Relaxed point defects in Hg2CdZnS4 (I-42m)

Each is one defect in a periodic cell, named by the atoms that it adds and removes. Nearby atoms may have rearranged, and its site needn't be the most stable one. Unless it was free, the lattice is the bulk crystal's, which may come from another functional.

One interstitial B atom (BCd6Hg12S24Zn6, charge +3), relaxed in r2SCAN:
49
Lattice="2.891 -8.6731 -5.7564 2.891 8.6731 -5.7564 8.6731 -2.891 5.7564" pbc="T T T"
Hg 6.082 -2.672 -8.271
S 7.251 -4.502 -7.058
S 4.353 -1.334 -7.073
S 10.157 -1.271 -7.109
S 7.135 1.363 -7.091
S 4.499 4.45 -7.107
Cd 2.906 -8.618 -5.751
Zn 5.804 0.016 -5.786
Cd 3.12 2.824 -5.838
Zn 5.761 -5.76 -5.72
Cd 8.728 -2.855 -5.717
S 7.038 -1.454 -4.476
S 7.095 -7.078 -4.369
S 10.206 -4.454 -4.431
S 4.443 -4.369 -4.447
S 12.964 -1.267 -4.421
S 4.435 1.248 -4.381
S 10.259 1.41 -4.437
S 7.229 4.464 -4.442
S 4.361 7.091 -4.415
Hg 8.631 -0.02 -3.281
Hg 11.895 -3.112 -3.216
Hg 5.536 3.106 -3.218
Hg 5.696 -8.629 -2.954
Hg 8.652 -5.767 -2.876
Hg 2.998 -5.721 -2.879
Hg 2.805 -0.082 -2.903
Hg 5.751 -2.915 -2.805
Hg 11.598 2.848 -2.842
Hg 8.391 5.563 -2.531
S 7.322 -4.235 -1.354
S 4.194 -1.548 -1.364
S 9.969 -7.253 -1.309
S 1.623 1.497 -1.307
S 10.083 4.241 -1.309
S 9.756 -1.199 -1.15
S 7.571 1.177 -1.139
Cd 5.83 -5.8 -0.059
Zn 8.664 -8.659 -0.006
Zn 8.651 -2.959 0
Zn 2.904 -2.866 0.012
Cd 5.535 0.036 -0.011
B 8.671 -0.011 -0.022
Zn 8.7 2.918 -0.005
Cd 11.51 -5.787 0.051
S 7.551 -1.168 1.104
S 9.8 1.147 1.099
S 9.972 -4.259 1.338
Hg 8.639 -0.036 3.227

One interstitial B atom (BCd6Hg12S24Zn6, charge +1), relaxed in r2SCAN:
49
Lattice="2.891 -8.6731 -5.7564 2.891 8.6731 -5.7564 8.6731 -2.891 5.7564" pbc="T T T"
Hg 5.71 2.796 -8.694
Hg 5.976 -2.767 -8.577
S 4.394 4.41 -7.203
S 7.094 -4.546 -7.13
S 10.122 -1.42 -7.109
S 7.045 1.31 -7.081
S 4.44 -1.528 -6.965
Cd 8.268 -2.642 -6.057
Cd 14.277 -2.949 -5.771
Cd 8.563 2.905 -5.78
Zn 5.716 -5.814 -5.7
Zn 5.72 -0.024 -5.688
Zn 11.323 -0.079 -5.605
S 7.039 4.49 -4.487
S 4.419 7.231 -4.458
S 7.159 -7.096 -4.402
S 4.368 -4.477 -4.385
S 12.749 -1.479 -4.366
S 4.319 1.318 -4.419
S 10.03 1.37 -4.364
S 7.018 -1.399 -4.327
S 10.764 -5.294 -4.041
Hg 5.776 2.876 -3.047
Hg 5.784 -8.576 -2.882
Hg 8.634 -0.066 -2.859
Hg 11.516 2.882 -2.932
Hg 5.646 -2.981 -2.793
Hg 2.787 -0.032 -2.848
Hg 11.713 -2.947 -2.655
Hg 8.568 -6.065 -2.574
S 9.931 4.48 -1.662
S 7.212 1.532 -1.454
S 9.957 -1.643 -1.388
S 7.274 -4.268 -1.329
S 4.208 -1.495 -1.324
S 1.479 1.452 -1.225
S 9.888 -7.499 -1.057
Zn 8.608 3.062 -0.533
Zn 2.79 -2.867 -0.083
Cd 11.573 -0.134 -0.145
Zn 8.555 -2.881 0.046
Cd 5.779 0.012 0.026
Cd 11.417 -5.879 0.089
S 10.442 2.015 0.704
S 9.971 -4.22 1.332
S 7.444 -1.333 1.339
B 9.054 1.993 1.865
Hg 5.731 -2.641 2.538
Hg 9.092 0.281 3.118

One interstitial B atom (BCd6Hg12S24Zn6, charge +2, atomic moments summing to 0.7 μB), loosely relaxed in r2SCAN:
49
Lattice="2.891 -8.6731 -5.7564 2.891 8.6731 -5.7564 8.6731 -2.891 5.7564" pbc="T T T"
Hg 5.724 2.84 -8.648
Hg 6.036 -2.737 -8.529
S 7.124 -4.541 -7.115
S 10.163 -1.401 -7.121
S 7.063 1.315 -7.081
S 4.374 4.405 -7.136
S 4.447 -1.496 -6.996
Cd 8.332 -2.653 -6.046
Cd 8.586 2.883 -5.769
Zn 5.694 -5.798 -5.729
Zn 5.747 -0.026 -5.692
Zn 11.414 -0.098 -5.644
S 7.08 4.469 -4.467
S 4.436 7.209 -4.467
S 7.124 -7.122 -4.444
S 4.369 -4.472 -4.384
S 12.823 -1.453 -4.388
S 4.354 1.299 -4.401
S 10.118 1.361 -4.411
S 7.046 -1.405 -4.345
S 10.656 -5.236 -4.045
Hg 5.774 2.885 -3.037
Hg 5.767 -8.589 -2.881
Hg 8.658 -0.035 -2.931
Hg 5.641 -2.94 -2.821
Hg 2.8 -0.009 -2.829
Hg 11.756 -2.87 -2.66
Hg 8.397 -5.984 -2.617
S 9.992 4.409 -1.561
S 7.237 1.503 -1.464
S 9.948 -1.63 -1.416
S 7.242 -4.216 -1.298
S 4.198 -1.497 -1.324
S 1.446 1.551 -1.33
S 9.889 -7.373 -1.125
Zn 8.619 3.002 -0.503
Cd 11.615 -0.215 -0.174
Zn 2.831 -2.888 -0.059
Zn 8.627 -2.898 0.043
Cd 5.766 0.013 -0.007
Cd 11.479 5.762 -0.022
Cd 11.477 -5.826 0.107
S 10.372 1.859 0.915
S 7.389 -1.402 1.321
S 9.991 -4.224 1.358
B 8.864 2.042 1.843
Hg 5.738 -2.737 2.648
Hg 8.655 -5.812 2.832
Hg 8.685 0.151 3.019
